Relaxed structures: I41md TaP(001) on I41/a HfGeO4(001)

2 cells of TaP(001) on 1 of HfGeO4(001), with [110] along [100]; the film is strained by +3.3% and +3.3% in the plane and −2.4% along its normal. The learned potential PET-MAD placed the film on the substrate, for up to three pairs of terminations. DFT then relaxed up to 6 Å on each side of the interface, with the rest of the substrate held and the rest of the film rigid, and the same atoms of each slab alone.

The interface (7 Ge, 7 Hf, 28 O, 10 P and 10 Ta atoms), relaxed in r2SCAN+rVV10:
62
Lattice="4.8456 0 0 0 4.8456 0 0 0 44.8" pbc="T T F"
O 1.048 1.24 6.759
O 3.796 3.604 6.759
Ge 0 4.843 7.478
Hf 2.422 2.421 7.735
O 3.603 0.878 8.428
O 1.244 3.966 8.428
O 1.32 1.579 9.45
O 3.525 3.266 9.451
Ge 0 2.422 10.267
Hf 2.423 4.844 10.262
O 4.005 1.115 11.118
O 0.842 3.731 11.117
O 1.584 1.122 12.032
O 3.261 3.724 12.032
Hf 0 0 12.895
Ge 2.423 2.423 12.895
O 3.724 1.584 13.758
O 1.122 3.261 13.758
O 1.122 0.839 14.645
O 3.724 4.007 14.645
Ge 2.423 0 15.508
Hf 0 2.423 15.508
O 3.261 1.301 16.371
O 1.584 3.545 16.371
O 0.839 1.301 17.258
O 4.007 3.545 17.258
Ge 0 0 18.121
Hf 2.423 2.423 18.121
O 3.551 0.845 18.984
O 1.295 4.002 18.984
O 1.297 1.57 19.883
O 3.55 3.273 19.884
Ge 0.001 2.422 20.736
Hf 2.423 4.845 20.747
O 3.949 1.18 21.611
O 0.898 3.665 21.612
O 1.538 1.095 22.537
O 3.31 3.748 22.536
Ge 2.424 2.422 23.302
Hf 0.001 4.845 23.375
O 3.631 1.524 24.217
O 1.216 3.32 24.217
Ta 3.795 1.056 26.241
Ta 1.054 3.789 26.241
P 1.302 1.301 27.018
P 3.547 3.544 27.018
Ta 2.424 0 28.906
Ta 0.002 2.422 28.91
P 0.002 0 29.79
P 2.424 2.422 29.816
Ta 1.213 1.211 31.666
Ta 3.636 3.634 31.666
P 3.637 1.212 32.563
P 1.215 3.635 32.563
Ta 0.006 0.004 34.419
Ta 2.429 2.426 34.419
P 2.43 0.003 35.338
P 0.007 2.425 35.338
Ta 3.642 1.215 37.274
Ta 1.219 3.638 37.274
P 1.217 1.217 38.114
P 3.64 3.64 38.114

The strained slab of I41md TaP(001) alone (10 P and 10 Ta atoms), relaxed in r2SCAN+rVV10:
20
Lattice="4.8456 0 0 0 4.8456 0 0 0 25.6" pbc="T T F"
Ta 3.641 1.204 6.942
Ta 1.218 3.627 6.942
P 1.218 1.204 7.372
P 3.641 3.627 7.373
Ta 0.009 2.416 9.389
Ta 2.431 4.838 9.389
P 2.431 2.415 10.309
P 0.009 4.838 10.309
Ta 1.22 1.204 12.182
Ta 3.642 3.627 12.182
P 3.644 1.206 13.079
P 1.221 3.628 13.079
Ta 2.436 2.42 14.935
Ta 0.013 4.842 14.935
P 0.014 2.418 15.854
P 2.437 4.841 15.854
Ta 3.649 1.208 17.79
Ta 1.226 3.631 17.79
P 1.224 1.21 18.63
P 3.647 3.633 18.63
